Relaxed structures from a DFT study of interstitial Zn at the Ga core of the 90° Shockley partial in GaAs (F-43m)

They can include metastable forms and reference structures, such as a clean host or a free molecule. Learned potentials proposed many of the starting structures, and made any amorphous part.

The defect in the dipole's cell (As288Ga288Zn), relaxed in r2SCAN:
577
Lattice="19.6274 -19.6999 0.0151 21.968 19.6999 -0.0305 0 0 16.0337" pbc="T T T"
As 20.427 -16.823 0.033
Ga 22.703 -15.983 0.017
As 15.675 -13.536 0.024
As 22.614 -13.529 0.014
Ga 17.991 -12.713 0.021
As 10.978 -10.26 0.025
As 17.964 -10.25 0.015
Ga 13.309 -9.429 0.005
Ga 20.28 -9.432 0.009
As 20.319 -6.974 0.006
Ga 15.699 -6.151 0.005
Ga 29.51 -6.192 0
Ga 8.59 -6.136 0.018
Ga 22.637 -6.148 -0.002
As 36.228 -3.788 -0.009
As 8.496 -3.672 0.014
As 15.831 -3.69 -0.003
Ga 3.806 -2.878 0.025
Ga 18.195 -2.869 0
As 18.55 -0.425 -0.007
As 38.248 -0.436 -0.007
Ga 7.872 0.41 0.027
As 35.448 2.816 0.02
As 21.149 2.877 -0.008
As 14.359 3.028 -0.007
Ga 30.606 3.599 0.043
Ga 37.753 3.702 0.01
Ga 16.664 3.77 0.003
As 30.605 6.093 0.013
As 16.711 6.198 0
As 23.587 6.163 -0.006
Ga 32.94 6.946 0.002
Ga 19.012 7.003 -0.003
Ga 25.921 6.969 -0.004
As 19.02 9.446 0.001
As 25.948 9.432 -0.003
Ga 14.431 10.212 0.012
Ga 28.274 10.249 0.005
Ga 21.323 10.264 -0.003
As 14.404 12.644 0.042
As 21.28 12.714 0.001
As 28.242 12.717 -0.005
Ga 16.689 13.476 -0.009
Ga 23.582 13.535 -0.003
As 23.475 15.988 -0.001
Ga 18.852 16.799 -0.003
As 3.458 -0.425 0.08
Ga 1.132 0.421 0.062
Ga 31.886 -3.013 0.153
Ga 14.09 0.637 0.22
As 32.449 -0.625 0.623
Ga 11.801 0.564 1.089
As 34.696 -0.609 1.783
Ga 12.175 -6.078 1.948
As 12.237 -3.584 1.858
As 28.761 -0.47 1.892
Ga 24.332 0.424 1.924
As 10.918 2.948 1.91
Ga 8.685 7.027 1.94
As 16.977 -16.823 2.038
Ga 19.272 -15.986 2.035
As 19.161 -13.533 2.024
As 26.03 -13.487 1.994
Ga 14.463 -12.757 2.027
Ga 21.46 -12.709 2.016
As 14.462 -10.27 2.017
As 21.432 -10.255 2.011
As 28.301 -10.25 1.984
Ga 30.614 -9.501 1.993
Ga 9.815 -9.408 2.032
Ga 16.793 -9.441 2.021
Ga 23.731 -9.424 2.006
As 30.604 -7.081 1.992
As 16.836 -6.97 2.022
As 23.764 -6.975 2.001
As 9.826 -6.911 2.017
Ga 19.173 -6.155 2.012
Ga 26.071 -6.167 1.99
As 5.021 -3.678 2.038
As 19.304 -3.693 2.014
As 26.164 -3.714 1.979
Ga 35.104 -3.024 2.01
Ga 21.643 -2.856 1.993
Ga 28.473 -2.926 1.979
Ga 14.688 -2.836 1.984
As 21.973 -0.409 1.981
Ga 17.552 0.423 2.029
Ga 39.27 0.422 2.018
As 4.216 2.884 2.01
As 17.73 2.879 2.005
As 24.643 2.871 1.978
Ga 34.151 3.555 2.013
Ga 20.039 3.712 2.002
Ga 27.024 3.656 1.982
Ga 6.454 3.782 1.963
Ga 13.24 3.793 2.007
As 27.093 6.13 1.992
As 34.097 6.063 2.001
As 13.252 6.215 2.002
As 20.133 6.165 2.003
Ga 29.441 6.933 2.024
Ga 15.569 6.98 2.007
Ga 22.447 6.989 2.001
As 15.574 9.413 2.015
As 22.474 9.445 2.004
As 29.461 9.424 2.008
Ga 17.866 10.247 2.008
Ga 24.791 10.265 2.003
As 17.823 12.692 2.013
As 24.76 12.727 2.004
Ga 20.111 13.524 2.005
Ga 27.077 13.556 2.005
As 19.999 15.975 2.006
Ga 22.278 16.813 1.999
As 21.967 19.271 2.012
Ga 32.893 -6.303 2.088
Ga 7.337 -2.817 2.057
As 15.263 -0.419 2.06
Ga 4.596 0.44 2.058
As 31.704 2.759 2.098
As 32.856 -3.883 2.179
As 6.977 -0.352 2.159
Ga 31.032 0.365 2.328
Zn 10.011 0.866 2.972
As 11.902 -0.493 3.719
Ga 11.16 -2.873 3.941
Ga 27.666 0.378 3.894
As 20.427 -16.826 4.039
Ga 22.706 -15.983 4.034
As 15.667 -13.552 4.029
As 22.604 -13.537 4.023
Ga 17.984 -12.725 4.026
Ga 24.888 -12.705 4.015
As 10.979 -10.273 4.03
As 17.963 -10.263 4.02
As 24.855 -10.266 4.009
Ga 27.151 -9.471 3.995
Ga 13.301 -9.405 4.013
Ga 20.279 -9.442 4.015
As 20.32 -6.984 4.01
As 27.151 -7.043 3.995
As 13.322 -6.911 3.99
Ga 29.463 -6.329 3.995
Ga 22.633 -6.152 4.002
Ga 15.678 -6.123 4.024
Ga 8.668 -6.044 4.03
As 29.453 -3.92 3.969
As 15.784 -3.651 4.034
As 22.753 -3.698 3.993
As 8.684 -3.524 4.028
Ga 3.781 -2.878 4.03
Ga 18.171 -2.851 4.017
Ga 25.07 -2.875 3.98
As 3.444 -0.421 4.028
As 25.351 -0.425 3.962
As 38.071 -0.433 3.958
Ga 1.11 0.418 4.029
Ga 14.181 0.442 4.047
Ga 20.888 0.426 4.02
Ga 35.673 0.392 3.974
As 28.154 2.813 4.008
As 35.406 2.845 4.011
As 14.311 2.892 3.992
As 21.164 2.876 4.002
As 7.522 3.071 4.025
Ga 16.62 3.709 4.008
Ga 23.503 3.701 3.991
Ga 37.738 3.686 4
Ga 9.8 3.895 3.991
As 16.687 6.154 4.012
As 23.602 6.162 3.998
As 9.837 6.296 3.957
Ga 32.94 6.929 4.014
Ga 12.146 7.035 4.006
Ga 18.992 6.981 4.007
Ga 25.937 6.977 3.997
As 19.009 9.43 4.012
As 25.971 9.449 4.001
As 12.131 9.451 4.001
Ga 14.443 10.205 4.028
Ga 21.311 10.258 4.008
Ga 28.302 10.283 4.009
As 21.268 12.711 4.011
As 28.302 12.772 4.003
Ga 16.678 13.505 4.024
Ga 23.57 13.532 4.005
As 23.455 15.987 4.004
Ga 18.833 16.816 4.003
As 36.209 -3.749 4.054
As 18.537 -0.407 4.079
Ga 30.574 3.606 4.096
As 30.593 6.094 4.053
As 14.418 12.624 4.059
Ga 31.675 -3.05 4.171
Ga 7.953 0.68 4.24
As 31.149 -0.647 4.59
Ga 10.534 0.594 5.521
As 28.876 -0.64 5.747
As 10.942 2.974 5.928
As 16.944 -16.83 6.043
Ga 19.25 -16.002 6.039
As 19.147 -13.545 6.034
As 26.026 -13.469 6.042
Ga 14.498 -12.718 6.034
Ga 21.449 -12.721 6.031
As 21.419 -10.267 6.023
As 14.48 -10.245 6.015
As 28.3 -10.244 6.005
Ga 30.607 -9.476 6.023
Ga 9.817 -9.418 6.037
Ga 16.807 -9.432 6.023
Ga 23.717 -9.439 6.013
As 30.594 -7.058 6.023
As 16.85 -6.969 6.014
As 23.743 -6.993 6.009
As 9.826 -6.92 6.036
Ga 19.184 -6.156 6.014
Ga 26.05 -6.202 6.002
Ga 12.175 -6.093 6.022
As 26.111 -3.759 5.991
As 5.008 -3.696 6.022
As 19.317 -3.699 6.008
As 12.241 -3.601 6.026
Ga 28.414 -3.037 5.958
Ga 21.655 -2.864 6.004
Ga 35.036 -2.901 6.045
Ga 7.323 -2.84 6.016
As 34.718 -0.45 6.02
As 21.991 -0.418 6.013
Ga 4.504 0.435 6.035
Ga 24.315 0.43 5.99
Ga 39.208 0.408 5.994
As 4.214 2.889 6.027
As 17.709 2.87 6.019
As 24.629 2.876 6.002
Ga 13.253 3.749 6.001
Ga 20.032 3.697 6.005
Ga 26.994 3.683 5.992
As 27.083 6.148 6.008
As 34.148 6.139 6.019
As 13.261 6.185 5.997
As 20.129 6.155 6.008
Ga 8.689 7.032 5.99
Ga 15.567 6.979 6.02
Ga 22.446 6.979 6.002
Ga 29.429 6.956 6.041
As 15.575 9.414 6.033
As 22.473 9.437 6.007
As 29.456 9.437 6.021
Ga 17.866 10.25 6.016
Ga 24.79 10.255 6.005
As 17.823 12.695 6.025
As 24.756 12.717 6.004
Ga 20.106 13.54 6.012
Ga 27.071 13.542 6.002
As 19.995 15.993 6.012
Ga 22.276 16.826 6.006
As 21.958 19.284 5.995
Ga 32.89 -6.28 6.067
As 32.836 -3.865 6.121
Ga 14.653 -2.794 6.059
As 6.817 -0.397 6.08
Ga 17.354 0.426 6.077
As 31.887 2.834 6.099
Ga 34.224 3.668 6.052
Ga 6.449 3.807 6.066
As 14.952 -0.34 6.208
Ga 32.392 0.424 6.35
As 10.164 -0.428 7.711
Ga 10.824 -2.836 7.928
As 25.501 -0.428 7.933
Ga 27.906 0.392 7.872
As 20.418 -16.829 8.043
Ga 22.696 -15.993 8.046
As 15.669 -13.545 8.043
As 22.606 -13.54 8.034
Ga 17.983 -12.718 8.041
Ga 24.877 -12.667 8.037
As 10.98 -10.269 8.047
As 17.961 -10.255 8.032
As 24.855 -10.235 8.023
Ga 13.311 -9.437 8.026
Ga 20.277 -9.435 8.028
Ga 27.157 -9.445 8.011
As 13.356 -6.96 8.004
As 20.317 -6.977 8.024
As 27.165 -7.015 8.011
Ga 22.634 -6.151 8.018
Ga 29.466 -6.245 8.022
Ga 8.592 -6.14 8.04
Ga 15.701 -6.15 8.022
As 29.482 -3.822 7.996
As 8.503 -3.676 8.043
As 15.834 -3.69 8.017
As 22.76 -3.693 8.012
As 36.186 -3.735 8.044
Ga 3.811 -2.867 8.039
Ga 18.196 -2.87 8.017
Ga 25.084 -2.866 8.001
As 18.547 -0.426 8.02
As 38.161 -0.431 8.022
Ga 1.129 0.415 8.037
Ga 20.87 0.425 7.999
As 28.193 2.839 7.971
As 35.425 2.805 8.04
As 7.618 2.912 8.017
As 21.151 2.873 8.012
As 14.369 3.007 8.024
Ga 23.489 3.704 8.006
Ga 37.725 3.689 8.029
Ga 9.861 3.796 7.972
Ga 16.655 3.766 8.02
As 30.603 6.092 8.039
As 9.841 6.222 7.973
As 16.716 6.197 8.023
As 23.589 6.16 8.011
Ga 32.943 6.934 8.032
Ga 12.14 7.003 8.002
Ga 19.013 7.006 8.013
Ga 25.923 6.967 8.014
As 12.133 9.425 8
As 25.949 9.431 8.015
As 19.024 9.45 8.018
Ga 14.431 10.231 8.036
Ga 28.275 10.247 8.027
Ga 21.324 10.272 8.011
As 21.281 12.724 8.011
As 28.244 12.716 8.015
Ga 16.664 13.524 8.021
Ga 23.583 13.544 8.009
As 23.478 15.999 8.003
Ga 18.82 16.816 8.015
Ga 31.745 -3.003 8.122
As 3.489 -0.411 8.075
Ga 35.799 0.328 8.098
Ga 7.889 0.448 8.094
Ga 30.601 3.6 8.078
As 14.393 12.662 8.068
Ga 13.899 0.626 8.287
As 32.22 -0.687 8.443
Ga 11.664 0.618 9.335
As 12.246 -3.583 9.883
Ga 24.34 0.42 9.946
As 10.973 2.931 9.933
Ga 19.261 -15.993 10.048
As 19.16 -13.538 10.04
As 26.037 -13.494 10.015
Ga 14.462 -12.761 10.05
Ga 21.457 -12.714 10.036
As 14.463 -10.273 10.038
As 21.428 -10.259 10.03
As 28.305 -10.25 10.006
Ga 30.616 -9.489 10.016
Ga 16.793 -9.44 10.038
Ga 23.725 -9.426 10.031
As 30.609 -7.071 10.011
As 16.837 -6.969 10.039
As 23.756 -6.979 10.024
As 9.827 -6.909 10.039
Ga 19.173 -6.154 10.03
Ga 26.063 -6.174 10.016
Ga 12.175 -6.071 9.969
As 19.306 -3.694 10.033
As 26.153 -3.724 10.01
Ga 21.645 -2.856 10.015
Ga 28.459 -2.936 10.002
Ga 14.688 -2.813 9.997
As 28.753 -0.484 9.956
As 21.978 -0.41 9.999
Ga 17.509 0.419 10.042
Ga 39.295 0.413 10.009
As 4.227 2.875 10.028
As 17.723 2.874 10.021
As 24.645 2.868 9.999
Ga 20.03 3.707 10.018
Ga 27.026 3.655 10.003
Ga 6.47 3.771 10.001
Ga 13.213 3.836 9.995
As 34.103 6.048 10.03
As 27.094 6.129 10.011
As 13.274 6.249 10.021
As 20.132 6.161 10.017
Ga 8.695 7.025 9.975
Ga 15.58 7.004 10.025
Ga 22.444 6.989 10.015
As 15.581 9.434 10.033
As 22.473 9.446 10.017
As 29.463 9.421 10.03
Ga 17.871 10.264 10.02
Ga 24.789 10.268 10.017
As 17.825 12.707 10.019
As 24.759 12.73 10.017
Ga 20.113 13.534 10.015
Ga 27.076 13.561 10.022
As 20.003 15.981 10.008
Ga 22.281 16.815 10.005
As 21.993 19.273 9.999
As 16.968 -16.829 10.051
Ga 9.816 -9.406 10.052
Ga 32.885 -6.23 10.101
As 32.854 -3.809 10.145
As 5.024 -3.675 10.05
Ga 7.339 -2.802 10.086
Ga 35.09 -2.835 10.056
As 15.219 -0.401 10.069
As 34.635 -0.449 10.082
Ga 4.64 0.429 10.085
As 31.726 2.729 10.108
Ga 34.175 3.529 10.057
Ga 29.445 6.928 10.05
As 7.025 -0.343 10.215
Ga 31.063 0.322 10.287
As 11.767 -0.373 11.65
Ga 11.18 -2.763 11.934
Ga 27.652 0.386 11.922
Ga 35.948 0.377 11.917
Ga 22.706 -15.991 12.046
As 15.683 -13.541 12.047
As 22.609 -13.541 12.039
Ga 17.994 -12.715 12.043
Ga 24.894 -12.709 12.032
As 10.979 -10.272 12.049
As 17.968 -10.256 12.038
As 24.859 -10.267 12.028
Ga 27.156 -9.471 12.015
Ga 13.3 -9.402 12.03
Ga 20.282 -9.436 12.033
As 20.322 -6.98 12.03
As 27.159 -7.042 12.017
As 13.322 -6.908 12.007
Ga 29.468 -6.318 12.011
Ga 15.677 -6.119 12.039
Ga 22.633 -6.148 12.025
Ga 8.667 -6.016 12.047
As 29.472 -3.909 11.99
As 22.754 -3.696 12.019
As 36.236 -3.741 12.028
As 15.779 -3.649 12.045
As 8.696 -3.502 12.049
Ga 3.777 -2.882 12.041
Ga 18.163 -2.851 12.033
Ga 25.072 -2.876 12.01
As 3.448 -0.425 12.033
As 25.345 -0.426 11.992
As 38.278 -0.43 12.047
Ga 1.126 0.419 12.027
Ga 14.062 0.408 12.047
Ga 20.88 0.426 12.029
As 28.159 2.814 12.027
As 14.29 2.876 11.977
As 21.158 2.876 12.017
As 7.568 3.005 12.018
Ga 16.589 3.697 12.017
Ga 23.498 3.703 12.006
Ga 37.748 3.699 12.023
Ga 9.848 3.815 11.955
As 16.685 6.147 12.024
As 9.847 6.24 11.966
As 23.599 6.165 12.013
Ga 32.943 6.928 12.029
Ga 12.137 7.034 12.019
Ga 18.987 6.975 12.019
Ga 25.934 6.982 12.011
As 19.01 9.424 12.019
As 12.132 9.454 12.021
As 25.97 9.453 12.016
Ga 14.439 10.227 12.04
Ga 21.31 10.256 12.021
Ga 28.302 10.29 12.025
As 21.269 12.708 12.02
As 28.303 12.778 12.019
Ga 16.688 13.52 12.029
Ga 23.569 13.53 12.018
As 23.454 15.984 12.014
Ga 18.869 16.816 12.024
As 20.425 -16.827 12.051
As 18.533 -0.408 12.078
As 35.453 2.826 12.053
Ga 30.596 3.568 12.105
As 30.603 6.071 12.074
As 14.419 12.652 12.061
Ga 31.701 -3.037 12.165
Ga 8.054 0.616 12.294
As 31.231 -0.636 12.644
Ga 10.298 0.604 13.308
As 28.914 -0.607 13.755
As 34.889 -0.456 13.946
As 10.939 2.914 13.931
As 26.035 -13.494 14.048
Ga 14.504 -12.711 14.046
Ga 21.458 -12.713 14.043
As 21.427 -10.259 14.039
As 28.31 -10.257 14.02
As 14.481 -10.239 14.032
Ga 30.612 -9.471 14.04
Ga 9.815 -9.407 14.049
Ga 16.809 -9.428 14.039
Ga 23.726 -9.431 14.028
As 16.849 -6.966 14.03
As 23.756 -6.984 14.028
As 30.61 -7.046 14.038
As 9.824 -6.91 14.048
Ga 19.181 -6.153 14.032
Ga 26.064 -6.189 14.019
Ga 12.169 -6.068 14.029
As 4.994 -3.707 14.037
As 19.312 -3.697 14.025
As 26.143 -3.746 14.015
As 12.227 -3.573 14.024
Ga 28.448 -2.998 13.971
Ga 21.649 -2.861 14.022
Ga 35.102 -2.918 14.026
Ga 7.295 -2.826 14.026
As 21.979 -0.415 14.026
Ga 24.296 0.437 14.003
Ga 39.355 0.426 14.034
As 4.213 2.88 14.038
As 17.698 2.871 14.028
As 24.627 2.882 14.016
Ga 13.223 3.73 13.977
Ga 20.023 3.698 14.019
Ga 26.993 3.692 14.001
Ga 6.465 3.77 14.031
As 34.154 6.146 14.038
As 13.259 6.17 14.006
As 20.124 6.155 14.023
As 27.082 6.155 14.022
Ga 8.701 7.008 13.984
Ga 15.56 6.975 14.025
Ga 22.442 6.978 14.018
Ga 29.431 6.954 14.048
As 15.573 9.412 14.039
As 22.468 9.435 14.023
As 29.457 9.438 14.034
Ga 17.869 10.238 14.024
Ga 24.785 10.252 14.021
As 17.835 12.679 14.022
As 24.748 12.711 14.021
Ga 20.119 13.526 14.03
Ga 27.061 13.537 14.016
As 20.017 15.976 14.029
Ga 22.294 16.818 14.028
As 22.05 19.281 14.036
As 16.968 -16.826 14.065
Ga 19.264 -15.992 14.059
As 19.159 -13.536 14.05
Ga 32.908 -6.266 14.081
As 32.881 -3.838 14.126
Ga 14.642 -2.806 14.073
As 6.741 -0.411 14.088
Ga 4.459 0.419 14.071
Ga 17.366 0.426 14.073
As 31.929 2.801 14.128
Ga 34.258 3.678 14.051
As 14.976 -0.355 14.169
Ga 32.627 0.412 14.353
As 10.167 -0.416 15.626
Ga 10.809 -2.812 15.932
As 25.485 -0.419 15.941
Ga 27.884 0.405 15.857
Ga 9.812 3.769 15.91
Ga 24.89 -12.663 16.034
As 24.873 -10.224 16.034
Ga 27.178 -9.425 16.017
As 13.352 -6.951 16.011
As 27.203 -6.983 16.024
As 22.761 -3.69 16.026
As 29.568 -3.741 16.016
Ga 25.084 -2.859 16.008
Ga 20.87 0.429 16.014
Ga 35.936 0.371 15.952
As 28.192 2.847 15.979
As 7.585 2.881 16.021
Ga 23.487 3.709 16.019
As 9.837 6.198 15.987
Ga 12.136 6.982 16.004
As 12.132 9.408 16.015
